Relaxed structures from a DFT study of interstitial H near the interface of SiO2 on the polar faces of GaN

They can include metastable forms and reference structures, such as a clean host or a free molecule. Learned potentials proposed many of the starting structures, and made any amorphous part.

A periodic cell (Ga79H7N75O73Si33, charge +1), relaxed in r2SCAN:
267
Lattice="11.4786 0 0 -0.4415 11.4701 0 0.483 -0.349 25.1699" pbc="T T T"
N 2.278 8.865 0.428
N 8.441 7.21 0.501
N 4.57 11.109 0.596
N 9.36 4.189 0.688
N 6.234 4.891 0.737
N 3.205 5.749 0.703
N 0.095 6.491 0.693
N 5.391 8.016 0.676
N 1.873 0.475 0.828
N 0.992 3.481 0.836
N 10.675 9.577 0.804
N 7.674 10.397 0.753
N 10.302 1.201 0.878
N 7.173 1.93 0.879
N 4.087 2.73 0.942
Ga 4.043 9.331 1.239
Ga 7.998 5.44 1.276
Ga 1.854 7.067 1.26
Ga 10.236 7.742 1.252
Ga 7.177 8.557 1.306
Ga 1 10.104 1.318
Ga 6.727 0.134 1.402
Ga 3.687 0.901 1.359
Ga 8.96 2.442 1.431
Ga 2.743 4.011 1.431
Ga 11.104 4.751 1.356
Ga 4.977 6.206 1.374
Ga 0.552 1.719 1.497
Ga 5.854 3.2 1.521
Ga 9.429 10.909 1.476
N 1.878 7.053 3.236
N 10.233 7.783 3.231
N 4.071 9.323 3.214
N 6.731 0.125 3.332
N 3.662 0.896 3.321
N 11.128 4.73 3.307
N 8.041 5.502 3.251
N 4.97 6.263 3.306
N 7.174 8.553 3.25
N 1 10.079 3.269
N 0.564 1.683 3.408
N 8.933 2.442 3.373
N 5.849 3.197 3.426
N 2.75 3.984 3.357
N 9.389 10.852 3.387
Ga 3.197 5.777 3.948
Ga 0.101 6.528 3.904
Ga 8.489 7.27 3.931
Ga 5.399 8.055 3.922
Ga 2.323 8.82 3.931
Ga 10.719 9.548 3.941
Ga 1.892 0.383 3.969
Ga 10.269 1.176 4.022
Ga 7.173 1.911 4.011
Ga 4.065 2.688 4.005
Ga 0.982 3.482 3.995
Ga 9.359 4.246 3.963
Ga 6.298 5.003 3.984
Ga 7.617 10.32 3.976
Ga 4.521 11.084 3.967
N 1.881 0.382 5.913
N 7.16 1.915 5.938
N 4.063 2.694 5.947
N 0.983 3.463 5.921
N 9.357 4.245 5.906
N 6.29 5.003 5.923
N 3.215 5.764 5.888
N 0.112 6.524 5.869
N 8.489 7.28 5.888
N 5.413 8.052 5.885
N 2.335 8.83 5.885
N 10.731 9.561 5.887
N 7.62 10.325 5.918
N 4.532 11.091 5.918
N 10.271 1.163 5.959
Ga 8.926 2.452 6.54
Ga 11.134 4.732 6.532
Ga 1.892 7.039 6.505
Ga 10.256 7.793 6.535
Ga 9.401 10.82 6.55
Ga 6.741 0.13 6.574
Ga 3.637 0.894 6.562
Ga 0.581 1.674 6.568
Ga 5.844 3.217 6.561
Ga 2.736 3.995 6.56
Ga 8.041 5.51 6.592
Ga 4.97 6.273 6.574
Ga 7.174 8.547 6.573
Ga 4.098 9.31 6.574
Ga 1 10.081 6.576
N 1.92 7.042 8.428
N 6.754 0.133 8.525
N 3.634 0.897 8.508
N 0.597 1.664 8.519
N 8.911 2.449 8.462
N 5.835 3.223 8.502
N 2.71 4.005 8.496
N 11.132 4.711 8.471
N 4.98 6.269 8.533
N 10.253 7.795 8.485
N 7.188 8.553 8.533
N 4.118 9.311 8.542
N 1.006 10.087 8.548
N 9.425 10.806 8.493
N 8.024 5.505 8.551
Ga 10.259 1.169 9.02
Ga 0.15 6.517 9.001
Ga 7.156 1.943 9.138
Ga 4.041 2.724 9.072
Ga 9.364 4.216 9.132
Ga 2.326 8.791 9.145
Ga 4.536 11.126 9.134
Ga 1.898 0.392 9.233
Ga 0.967 3.455 9.19
Ga 6.257 4.98 9.242
Ga 3.205 5.768 9.181
Ga 8.504 7.279 9.202
Ga 5.451 8.023 9.211
Ga 10.739 9.538 9.212
Ga 7.665 10.336 9.173
N 10.227 1.179 10.895
N 0.22 6.517 10.864
N 3.982 2.755 10.954
N 7.121 1.951 11.084
N 9.351 4.201 11.068
N 3.221 5.761 11.103
N 2.368 8.794 11.09
N 7.735 10.362 11.117
N 4.53 11.145 11.117
N 0.896 3.424 11.21
N 8.505 7.264 11.177
N 5.481 8.047 11.23
N 1.924 0.402 11.283
N 6.213 4.95 11.251
N 10.788 9.482 11.252
Ga 4.121 9.334 11.492
Ga 11.101 4.837 11.604
Ga 6.796 0.155 11.709
Ga 3.743 1.044 11.747
Ga 0.428 1.567 11.712
Ga 8.918 2.412 11.671
Ga 5.716 3.115 11.734
Ga 10.346 7.588 11.674
Ga 9.534 10.903 11.683
Ga 2.712 3.995 11.8
Ga 8.013 5.444 11.774
Ga 1.888 6.995 11.789
Ga 7.269 8.613 11.893
Ga 1.094 10.031 11.923
Ga 4.912 6.26 11.958
O 10.634 6.034 13.055
O 10.97 0.331 13.185
O 4.888 2.042 13.215
H 2.723 3.938 13.325
H 1.676 6.934 13.298
O 8.948 1.995 13.437
O 6.66 -0.158 13.453
O 8.185 5.304 13.564
O 7.421 8.941 13.684
O 1.501 9.784 13.665
O 4.822 6.353 13.783
Si 9.608 5.577 14.246
Si 9.837 0.934 14.258
Si 7.094 10.36 14.408
Si 4.976 2.423 14.82
O 8.519 11.123 14.757
O 6.084 3.628 14.881
O 3.202 8.08 14.887
Si 2.414 9.492 14.945
O 10.139 4.253 14.982
O 3.567 10.645 14.988
Si 3.961 6.669 15.114
O 3.528 2.917 15.342
O 2.84 5.493 15.337
O 9.639 6.837 15.267
O 10.602 1.684 15.469
O 0.994 3.517 15.689
O 6.132 10.242 15.723
O 5.45 1.201 15.757
Si 10.908 3.209 15.942
Si 2.51 4.028 15.938
O 7.411 5.822 16.047
Si 4.768 11.08 15.991
Si 6.803 4.298 16.174
O 1.557 9.533 16.305
Si 8.548 6.943 16.441
O 4.827 6.792 16.524
O 7.915 3.267 16.729
O 8.21 8.522 16.665
O 10.528 9.873 16.892
O 5.646 4.443 17.307
O 10.37 3.343 17.485
O 2.642 4.107 17.528
Si 0.532 9.592 17.521
Si 9.041 9.644 17.503
O 4.285 10.797 17.512
O 8.137 10.972 17.722
Si 5.305 5.944 17.843
O 9.156 6.476 17.869
Si 8.844 3.197 18.064
O 0.566 8.188 18.352
O 0.971 10.807 18.526
O 6.636 6.44 18.68
O 8.605 1.822 18.873
Si 2.789 4.875 18.921
O 4.096 5.839 18.907
Si 4.913 -0.179 19.037
Si 8.043 0.319 19.029
O 9.375 9.179 19.03
O 8.383 4.368 19.1
Si 8.167 5.977 19.057
O 6.455 0.269 19.207
O 1.504 5.81 19.225
O 4.026 1.159 19.285
Si 1.034 7.301 19.626
Si 1.232 -0.122 20.047
O 2.968 3.673 19.972
O 4.057 10.056 20.038
O 1.671 1.422 20.272
Si 3.156 2.109 20.277
O 2.296 8.046 20.319
Si 9.475 10.094 20.364
O 8.185 11.083 20.398
O 8.623 6.631 20.458
O 10.729 11.105 20.459
O 11.268 7.112 20.671
Si 2.893 9.399 20.967
O 1.709 10.495 21.068
Si 9.804 7.353 21.296
O 9.541 8.947 21.491
O 3.981 2.171 21.672
O 5.484 0.055 22.319
O 3.276 9.019 22.525
H 7.856 0.083 22.751
Si 4.875 1.471 22.787
O 9.69 6.726 22.819
O 5.802 8.952 23.41
O 4.903 4.449 23.508
O 11.072 4.549 23.532
O 2.318 5.038 23.544
O 1.131 7.636 23.473
O 7.764 -0.314 23.635
O 6.087 2.239 23.559
O 9.73 2.216 23.607
O 8.364 4.438 23.621
O 6.974 6.554 23.642
O 1.148 1.219 23.705
O 9.884 10.718 23.727
O 4.278 6.906 23.77
O 8.366 8.605 23.786
Si 2.261 8.713 23.784
Ga 5.39 10.623 23.829
O 3.748 0.921 23.907
Ga 0.749 5.89 23.902
Si 8.541 7.004 23.925
O 1.56 10.192 23.878
Si 9.78 3.765 24.038
Ga 6.599 4.032 23.963
Ga 10.885 0.936 24.092
Si 3.764 5.381 24.077
Si 5.733 7.54 24.082
Si 2.306 0.267 24.239
Si 8.497 10.118 24.199
H 7.608 1.6 25.027
H 1.487 3.085 24.982
H 11.14 9.331 24.955
H 4.648 2.414 25.098

A periodic cell (Ga79H7N75O73Si33, charge +1), relaxed in r2SCAN:
267
Lattice="11.4786 0 0 -0.4415 11.4701 0 0.483 -0.349 25.1699" pbc="T T T"
N 2.308 8.86 0.419
N 8.455 7.232 0.493
N 9.384 4.202 0.671
N 6.253 4.9 0.724
N 3.232 5.75 0.7
N 0.118 6.493 0.695
N 5.409 8.036 0.667
N 4.608 11.125 0.653
N 1.926 0.475 0.81
N 1.019 3.485 0.831
N 10.712 9.58 0.81
N 7.724 10.394 0.818
N 10.342 1.206 0.876
N 7.207 1.94 0.882
N 4.109 2.724 0.919
Ga 10.257 7.75 1.246
Ga 4.064 9.34 1.245
Ga 8.023 5.453 1.258
Ga 1.878 7.07 1.259
Ga 7.202 8.577 1.318
Ga 1.033 10.1 1.31
Ga 6.786 0.141 1.431
Ga 3.723 0.901 1.385
Ga 8.996 2.45 1.419
Ga 2.77 4.013 1.425
Ga 11.126 4.753 1.353
Ga 5.003 6.223 1.366
Ga 0.589 1.717 1.484
Ga 5.883 3.203 1.507
Ga 9.466 10.911 1.482
N 8.063 5.509 3.239
N 1.9 7.058 3.235
N 10.254 7.789 3.229
N 4.092 9.33 3.221
N 3.684 0.905 3.334
N 11.151 4.734 3.304
N 4.991 6.271 3.299
N 7.192 8.556 3.264
N 1.027 10.086 3.265
N 6.758 0.136 3.359
N 0.594 1.688 3.4
N 8.959 2.45 3.367
N 5.87 3.204 3.415
N 2.775 3.989 3.35
N 9.422 10.861 3.399
Ga 3.22 5.784 3.942
Ga 0.121 6.534 3.899
Ga 8.51 7.275 3.929
Ga 5.421 8.061 3.925
Ga 2.345 8.825 3.932
Ga 10.745 9.553 3.94
Ga 1.913 0.387 3.971
Ga 10.296 1.184 4.018
Ga 7.199 1.923 4.011
Ga 4.09 2.698 4.007
Ga 1.005 3.486 3.989
Ga 9.38 4.253 3.956
Ga 6.32 5.011 3.974
Ga 7.647 10.326 3.979
Ga 4.548 11.09 3.973
N 1.898 0.389 5.915
N 7.178 1.927 5.939
N 4.081 2.702 5.947
N 1.001 3.47 5.916
N 9.374 4.253 5.902
N 6.307 5.01 5.916
N 3.231 5.771 5.883
N 0.129 6.53 5.866
N 8.507 7.285 5.888
N 5.429 8.058 5.888
N 2.352 8.836 5.886
N 10.751 9.565 5.889
N 7.64 10.331 5.924
N 4.548 11.098 5.923
N 10.29 1.173 5.959
Ga 8.944 2.461 6.538
Ga 11.15 4.739 6.528
Ga 1.908 7.044 6.503
Ga 10.273 7.798 6.532
Ga 9.421 10.828 6.546
Ga 6.76 0.138 6.57
Ga 3.654 0.902 6.559
Ga 0.597 1.682 6.567
Ga 5.862 3.227 6.559
Ga 2.752 4.004 6.555
Ga 8.056 5.517 6.588
Ga 4.987 6.279 6.57
Ga 7.192 8.553 6.571
Ga 4.114 9.316 6.574
Ga 1.017 10.087 6.576
N 1.93 7.048 8.427
N 6.766 0.142 8.522
N 3.644 0.905 8.505
N 0.608 1.672 8.52
N 8.924 2.456 8.462
N 5.846 3.232 8.501
N 2.72 4.014 8.492
N 11.143 4.718 8.469
N 8.034 5.511 8.55
N 4.991 6.275 8.53
N 10.264 7.8 8.483
N 7.199 8.559 8.532
N 4.129 9.317 8.543
N 1.018 10.094 8.549
N 9.437 10.815 8.491
Ga 10.27 1.177 9.019
Ga 0.16 6.523 9.001
Ga 7.166 1.952 9.133
Ga 4.051 2.732 9.065
Ga 9.374 4.223 9.13
Ga 2.336 8.797 9.143
Ga 4.547 11.134 9.126
Ga 1.908 0.399 9.229
Ga 0.978 3.464 9.187
Ga 6.265 4.988 9.241
Ga 3.216 5.776 9.178
Ga 8.514 7.285 9.197
Ga 5.462 8.029 9.207
Ga 10.748 9.545 9.207
Ga 7.676 10.344 9.167
N 10.232 1.187 10.895
N 3.985 2.763 10.947
N 0.224 6.524 10.866
N 7.124 1.959 11.08
N 9.356 4.207 11.068
N 3.226 5.769 11.099
N 2.374 8.801 11.091
N 7.74 10.369 11.113
N 4.534 11.154 11.106
N 0.901 3.434 11.209
N 8.51 7.269 11.173
N 5.485 8.053 11.226
N 10.789 9.488 11.242
N 1.927 0.408 11.285
N 6.213 4.96 11.254
Ga 4.129 9.344 11.482
Ga 11.105 4.845 11.607
Ga 6.799 0.161 11.698
Ga 3.746 1.05 11.74
Ga 0.434 1.577 11.704
Ga 8.92 2.418 11.67
Ga 5.718 3.122 11.725
Ga 10.349 7.597 11.671
Ga 9.537 10.909 11.681
Ga 2.718 4.004 11.795
Ga 8.016 5.45 11.77
Ga 1.894 7.001 11.787
Ga 7.273 8.618 11.882
Ga 1.092 10.035 11.912
Ga 4.91 6.272 11.962
O 10.629 6.041 13.06
O 10.948 0.321 13.191
O 4.873 2.04 13.205
H 2.734 3.948 13.32
H 1.683 6.93 13.296
O 6.64 -0.169 13.438
O 8.928 1.988 13.433
O 8.176 5.305 13.561
O 7.417 8.935 13.675
O 1.447 9.759 13.66
O 4.776 6.393 13.788
Si 9.598 5.581 14.244
Si 9.814 0.926 14.257
Si 7.073 10.351 14.395
Si 4.948 2.421 14.807
O 8.486 11.123 14.764
O 6.042 3.639 14.87
O 3.127 8.075 14.943
Si 2.36 9.497 14.944
O 3.529 10.64 14.949
O 10.126 4.253 14.978
Si 3.915 6.675 15.126
O 3.498 2.899 15.342
O 2.815 5.476 15.343
O 9.612 6.834 15.273
O 10.57 1.678 15.473
O 5.43 1.193 15.736
O 0.969 3.5 15.695
O 6.09 10.221 15.695
Si 10.879 3.203 15.941
Si 2.484 4.011 15.94
Si 4.734 11.072 15.947
O 7.357 5.84 16.032
Si 6.761 4.314 16.159
O 1.498 9.605 16.299
Si 8.504 6.948 16.431
O 4.779 6.793 16.537
O 8.156 8.524 16.647
O 7.884 3.291 16.704
O 10.451 9.905 16.864
O 5.608 4.443 17.301
O 10.333 3.341 17.482
O 2.613 4.085 17.533
Si 0.451 9.614 17.496
Si 8.968 9.662 17.479
O 4.244 10.796 17.471
O 8.027 10.971 17.685
Si 5.257 5.938 17.849
O 9.101 6.484 17.864
Si 8.8 3.208 18.045
O 0.485 8.186 18.288
O 0.873 10.807 18.534
O 6.584 6.435 18.689
O 8.532 1.824 18.834
Si 2.728 4.878 18.915
O 4.046 5.824 18.913
Si 4.82 -0.146 18.982
Si 7.955 0.33 18.987
O 9.314 9.216 19.007
O 8.341 4.369 19.09
Si 8.12 5.979 19.055
O 6.36 0.311 19.222
O 3.93 1.198 19.2
O 1.438 5.818 19.184
Si 0.961 7.314 19.57
O 2.879 3.684 19.99
O 3.958 10.127 20.023
Si 1.13 -0.123 20.053
Si 3.073 2.112 20.235
O 2.239 8.067 20.225
O 1.602 1.414 20.274
Si 9.377 10.119 20.355
O 8.069 11.082 20.354
O 8.58 6.632 20.455
O 10.622 11.144 20.461
O 11.212 7.155 20.636
Si 2.804 9.403 20.927
O 1.599 10.475 21.065
Si 9.752 7.379 21.284
O 9.454 8.968 21.471
O 3.953 2.116 21.612
H 6.412 0.1 21.736
O 5.58 0.063 22.239
O 3.229 9 22.455
Si 4.861 1.509 22.752
O 9.656 6.78 22.816
O 5.678 8.985 23.391
O 6.06 2.241 23.512
O 4.916 4.445 23.495
O 11.06 4.597 23.496
O 1.155 7.609 23.46
O 9.82 2.225 23.591
O 8.367 4.391 23.585
O 2.335 5.009 23.555
O 6.973 6.583 23.635
O 7.76 -0.247 23.745
O 1.211 1.198 23.697
O 3.839 0.738 23.798
O 4.279 6.903 23.76
Si 2.284 8.687 23.765
O 8.291 8.669 23.813
O 9.907 10.693 23.782
Ga 0.77 5.879 23.909
Si 8.528 7.086 23.93
O 1.561 10.153 23.882
Ga 5.594 10.673 23.94
Si 9.801 3.768 24.016
Ga 6.617 4.052 23.956
Ga 10.925 0.912 24.079
Si 3.779 5.377 24.077
Si 5.726 7.57 24.071
Si 2.345 0.217 24.224
Si 8.452 10.204 24.22
H 7.671 1.547 25.027
H 1.513 3.091 24.977
H 11.149 9.349 24.963
H 4.682 2.407 25.076

A periodic cell (Ga79H7N75O73Si33, net moment 1 μB), relaxed in r2SCAN:
267
Lattice="11.4786 0 0 -0.4415 11.4701 0 0.483 -0.349 25.1699" pbc="T T T"
N 2.306 8.86 0.409
N 8.454 7.232 0.487
N 4.607 11.125 0.642
N 9.383 4.201 0.661
N 6.254 4.899 0.715
N 3.231 5.749 0.69
N 0.117 6.492 0.687
N 5.409 8.036 0.657
N 1.924 0.476 0.801
N 1.018 3.485 0.823
N 10.711 9.579 0.801
N 7.724 10.394 0.808
N 10.341 1.206 0.868
N 7.207 1.94 0.872
N 4.109 2.724 0.909
Ga 10.257 7.75 1.246
Ga 4.064 9.339 1.241
Ga 8.023 5.452 1.258
Ga 1.877 7.068 1.256
Ga 7.202 8.577 1.316
Ga 1.032 10.1 1.308
Ga 6.786 0.142 1.427
Ga 3.723 0.902 1.381
Ga 8.996 2.45 1.418
Ga 2.77 4.012 1.422
Ga 11.125 4.752 1.352
Ga 5.002 6.221 1.361
Ga 0.588 1.717 1.483
Ga 5.883 3.202 1.503
Ga 9.466 10.91 1.479
N 8.063 5.508 3.232
N 1.9 7.056 3.224
N 10.254 7.787 3.222
N 4.092 9.328 3.208
N 6.759 0.135 3.348
N 3.684 0.904 3.322
N 2.775 3.987 3.343
N 11.15 4.733 3.297
N 4.991 6.269 3.288
N 7.193 8.555 3.254
N 1.026 10.085 3.256
N 0.594 1.687 3.392
N 8.959 2.449 3.36
N 5.87 3.203 3.406
N 9.422 10.86 3.391
Ga 3.22 5.782 3.943
Ga 0.121 6.532 3.902
Ga 8.509 7.274 3.93
Ga 5.421 8.059 3.923
Ga 2.345 8.823 3.929
Ga 10.745 9.552 3.941
Ga 1.913 0.386 3.971
Ga 10.296 1.183 4.019
Ga 7.199 1.922 4.011
Ga 4.09 2.696 4.007
Ga 1.006 3.485 3.99
Ga 9.38 4.252 3.958
Ga 6.319 5.01 3.975
Ga 7.646 10.325 3.979
Ga 4.548 11.089 3.969
N 1.899 0.386 5.907
N 7.178 1.925 5.932
N 4.082 2.699 5.94
N 1.001 3.468 5.911
N 9.374 4.251 5.897
N 6.307 5.009 5.91
N 3.232 5.769 5.876
N 0.13 6.528 5.859
N 8.507 7.283 5.881
N 5.431 8.055 5.873
N 2.352 8.833 5.871
N 10.752 9.563 5.882
N 7.64 10.329 5.915
N 4.548 11.096 5.908
N 10.291 1.171 5.952
Ga 8.944 2.458 6.541
Ga 11.152 4.738 6.532
Ga 1.911 7.045 6.508
Ga 10.272 7.796 6.536
Ga 9.421 10.824 6.548
Ga 6.757 0.134 6.574
Ga 3.656 0.895 6.565
Ga 0.599 1.678 6.57
Ga 5.862 3.225 6.563
Ga 2.754 4.002 6.558
Ga 8.056 5.515 6.592
Ga 4.987 6.281 6.577
Ga 7.188 8.551 6.577
Ga 4.115 9.313 6.573
Ga 1.022 10.082 6.58
N 1.934 7.048 8.423
N 6.765 0.137 8.512
N 3.648 0.896 8.499
N 0.607 1.669 8.516
N 8.924 2.454 8.459
N 5.846 3.232 8.497
N 2.721 4.008 8.488
N 11.144 4.717 8.466
N 8.034 5.508 8.547
N 4.99 6.278 8.524
N 10.264 7.797 8.479
N 7.195 8.556 8.524
N 4.132 9.311 8.51
N 1.024 10.088 8.538
N 9.441 10.812 8.485
Ga 10.269 1.172 9.022
Ga 0.168 6.526 9.004
Ga 7.163 1.944 9.134
Ga 4.051 2.721 9.067
Ga 9.374 4.222 9.135
Ga 1.912 0.389 9.227
Ga 0.98 3.46 9.189
Ga 6.26 4.993 9.247
Ga 3.219 5.775 9.178
Ga 8.508 7.287 9.2
Ga 5.443 8.045 9.246
Ga 2.366 8.8 9.173
Ga 10.758 9.542 9.207
Ga 7.674 10.339 9.162
Ga 4.543 11.1 9.157
N 10.232 1.181 10.896
N 3.983 2.757 10.947
N 0.224 6.516 10.867
N 7.132 1.96 11.075
N 9.358 4.205 11.069
N 3.23 5.76 11.096
N 2.387 8.795 11.079
N 7.739 10.367 11.102
N 4.542 11.143 11.088
N 0.902 3.427 11.205
N 8.519 7.266 11.174
N 5.493 8.041 11.203
N 10.791 9.489 11.234
N 1.925 0.399 11.275
N 6.215 4.953 11.255
Ga 11.109 4.842 11.607
Ga 6.777 0.15 11.673
Ga 3.762 1.021 11.706
Ga 0.439 1.566 11.696
Ga 8.919 2.413 11.672
Ga 5.718 3.116 11.721
Ga 10.355 7.602 11.657
Ga 9.533 10.899 11.679
Ga 2.723 4.003 11.793
Ga 8.016 5.45 11.767
Ga 1.909 7.021 11.775
Ga 4.917 6.298 11.949
Ga 7.248 8.613 11.863
Ga 4.126 9.34 11.875
Ga 1.12 10.008 11.899
O 10.645 6.022 13.071
O 10.941 0.314 13.195
O 4.881 2.06 13.207
H 2.714 3.944 13.32
H 1.694 6.907 13.283
O 6.708 -0.068 13.44
O 8.963 2.024 13.446
O 8.181 5.305 13.563
O 7.431 8.98 13.653
O 1.394 9.748 13.675
O 4.765 6.388 13.79
Si 9.602 5.581 14.246
Si 9.821 0.934 14.262
Si 7.08 10.389 14.377
Si 4.951 2.426 14.803
O 8.493 11.144 14.801
O 6.047 3.642 14.887
Si 2.342 9.498 14.935
O 10.114 4.269 15.021
O 3.107 8.075 14.996
O 3.485 10.666 14.989
Si 3.911 6.682 15.125
O 3.502 2.904 15.345
O 9.606 6.845 15.269
O 2.813 5.482 15.36
O 10.584 1.681 15.483
O 5.422 1.2 15.743
O 0.969 3.509 15.711
O 6.076 10.23 15.662
Si 2.488 4.013 15.941
Si 4.725 11.078 15.941
Si 10.881 3.205 15.953
O 7.362 5.834 16.046
Si 6.766 4.309 16.172
O 1.474 9.606 16.297
Si 8.504 6.949 16.43
O 4.787 6.785 16.539
O 7.888 3.285 16.722
O 8.142 8.522 16.657
O 10.431 9.92 16.881
O 5.62 4.438 17.323
O 10.34 3.329 17.502
O 2.625 4.076 17.538
Si 0.437 9.621 17.493
Si 8.946 9.667 17.484
O 4.277 10.795 17.483
O 7.995 10.969 17.705
Si 5.262 5.938 17.851
O 9.105 6.487 17.866
Si 8.806 3.205 18.059
O 0.468 8.198 18.298
O 0.868 10.814 18.532
O 6.587 6.438 18.698
O 8.534 1.825 18.857
Si 2.732 4.88 18.911
O 4.051 5.824 18.919
Si 4.821 -0.138 18.986
Si 7.946 0.335 19.01
O 9.293 9.217 19.014
O 8.349 4.373 19.101
Si 8.124 5.982 19.055
O 3.919 1.202 19.19
O 1.442 5.824 19.172
O 6.353 0.331 19.265
Si 0.96 7.317 19.565
O 2.87 3.689 19.995
O 3.951 10.136 20.028
Si 1.125 -0.12 20.05
Si 3.069 2.116 20.23
O 2.24 8.068 20.221
O 1.599 1.415 20.279
Si 9.374 10.12 20.358
O 8.065 11.081 20.373
O 8.584 6.637 20.456
O 10.616 11.15 20.457
O 11.218 7.145 20.639
Si 2.798 9.405 20.926
O 1.588 10.472 21.064
Si 9.758 7.378 21.285
O 9.471 8.968 21.473
O 3.959 2.115 21.601
H 6.398 0.09 21.723
O 5.573 0.057 22.238
O 3.226 9.001 22.452
Si 4.861 1.508 22.746
O 9.66 6.779 22.816
O 5.681 8.982 23.378
O 6.064 2.24 23.5
O 4.914 4.44 23.488
O 11.06 4.596 23.486
O 2.334 5.013 23.544
O 1.153 7.611 23.453
O 9.823 2.225 23.578
O 8.367 4.386 23.572
O 6.976 6.582 23.627
O 7.762 -0.25 23.733
O 1.209 1.199 23.687
O 4.283 6.899 23.748
O 3.833 0.746 23.791
Si 2.28 8.689 23.763
O 8.293 8.669 23.803
O 9.907 10.694 23.771
Ga 0.769 5.88 23.906
Si 8.53 7.087 23.927
O 1.559 10.157 23.872
Ga 5.597 10.668 23.935
Si 9.801 3.767 24.009
Ga 6.617 4.05 23.952
Ga 10.923 0.913 24.076
Si 3.779 5.376 24.071
Si 5.728 7.569 24.064
Si 2.342 0.22 24.219
Si 8.454 10.203 24.214
H 7.673 1.549 25.017
H 1.512 3.091 24.97
H 11.148 9.347 24.955
H 4.679 2.409 25.067
